Relaxed structures: Pm-3m TiRu(110) on F-43m ZnS(110)

3 cells of TiRu(110) on 2 of ZnS(110), with [1-11] along [001]; the film is strained by +1.2% and +1.2% in the plane and −0.7% along its normal. The learned potential PET-MAD placed the film on the substrate, for up to three pairs of terminations. DFT then relaxed up to 6 Å on each side of the interface, with the rest of the substrate held and the rest of the film rigid, and the same atoms of each slab alone.

The interface (18 Ru, 20 S, 18 Ti and 20 Zn atoms), relaxed in r2SCAN+rVV10:
76
Lattice="0 5.3705 0 -7.595 0 0 0 0 43.2" pbc="T T F"
S -3.799 4.121 6.558
S -0.002 4.121 6.558
Zn -5.699 3.067 7.124
Zn -1.902 3.067 7.124
Zn -7.593 5.366 8.499
Zn -3.796 5.366 8.499
S -5.695 1.343 8.6
S -1.898 1.343 8.6
Zn -5.695 2.696 10.506
Zn -1.898 2.696 10.506
S -7.594 4.047 10.457
S -3.796 4.047 10.457
Zn -3.798 0 12.377
Zn 0 0 12.377
S -5.696 1.343 12.377
S -1.899 1.343 12.377
Zn -5.696 2.685 14.276
Zn -1.899 2.685 14.276
S -3.798 4.028 14.276
S 0 4.028 14.276
Zn -3.798 0 16.174
Zn 0 0 16.174
S -5.696 1.343 16.174
S -1.899 1.343 16.174
Zn -5.696 2.685 18.073
Zn -1.899 2.685 18.073
S -3.798 4.028 18.073
S 0 4.028 18.073
Zn -0.008 0.02 19.943
Zn -3.787 0.019 19.956
S -5.698 1.341 19.989
S -1.896 1.355 19.986
S -3.794 3.993 21.803
S -0.018 4.041 21.82
Zn -1.89 2.643 21.937
Zn -5.722 2.699 21.877
Zn -7.473 5.146 23.81
S -1.951 1.393 23.916
Zn -3.652 4.923 23.864
S -5.732 1.73 24.012
Ti -3.947 1.621 25.77
Ti -6.475 3.332 25.829
Ti -1.536 5.072 25.94
Ru -6.554 0.579 26.014
Ru -1.407 2.513 26.008
Ru -4.041 4.168 26.142
Ti -0.185 1.546 28.037
Ru -2.715 0.648 28.079
Ru -5.269 2.401 28.08
Ti -2.732 3.289 28.079
Ru -0.197 4.223 28.072
Ti -5.262 5.133 28.065
Ru -6.53 0.631 30.231
Ti -3.999 1.525 30.219
Ru -1.461 2.428 30.228
Ti -6.522 3.319 30.206
Ru -3.995 4.214 30.233
Ti -1.459 5.112 30.204
Ru -2.727 0.633 32.336
Ru -5.259 2.423 32.336
Ru -0.196 4.213 32.336
Ti -0.198 1.529 32.36
Ti -2.73 3.319 32.36
Ti -5.261 5.11 32.36
Ru -6.524 0.634 34.491
Ru -1.461 2.424 34.491
Ru -3.992 4.214 34.491
Ti -3.991 1.528 34.558
Ti -6.523 3.318 34.558
Ti -1.46 5.108 34.558
Ru -2.723 0.63 36.496
Ru -5.254 2.421 36.496
Ru -0.191 4.211 36.496
Ti -0.189 1.531 36.655
Ti -2.721 3.321 36.655
Ti -5.252 5.111 36.655

The strained slab of Pm-3m TiRu(110) alone (18 Ru and 18 Ti atoms), relaxed in r2SCAN+rVV10:
36
Lattice="0 5.3705 0 -7.595 0 0 0 0 24" pbc="T T F"
Ti -3.999 1.53 6.648
Ti -6.531 3.321 6.648
Ti -1.467 5.111 6.648
Ru -6.531 0.635 6.8
Ru -1.467 2.425 6.8
Ru -3.999 4.215 6.8
Ru -2.734 0.636 8.805
Ti -0.203 1.531 8.758
Ru -5.266 2.426 8.805
Ti -2.734 3.321 8.758
Ru -0.202 4.216 8.805
Ti -5.266 5.111 8.758
Ru -6.532 0.635 10.939
Ti -4 1.53 10.925
Ru -1.469 2.425 10.939
Ti -6.532 3.321 10.925
Ru -4 4.216 10.939
Ti -1.469 5.111 10.925
Ru -2.734 0.635 13.045
Ru -5.266 2.425 13.045
Ru -0.202 4.215 13.045
Ti -0.205 1.531 13.069
Ti -2.736 3.321 13.069
Ti -5.268 5.111 13.069
Ru -6.531 0.635 15.2
Ru -1.467 2.425 15.2
Ru -3.999 4.216 15.2
Ti -3.998 1.529 15.268
Ti -6.529 3.32 15.268
Ti -1.466 5.11 15.268
Ru -2.729 0.632 17.205
Ru -5.261 2.422 17.205
Ru -0.198 4.212 17.205
Ti -0.196 1.533 17.365
Ti -2.727 3.323 17.365
Ti -5.259 5.113 17.365
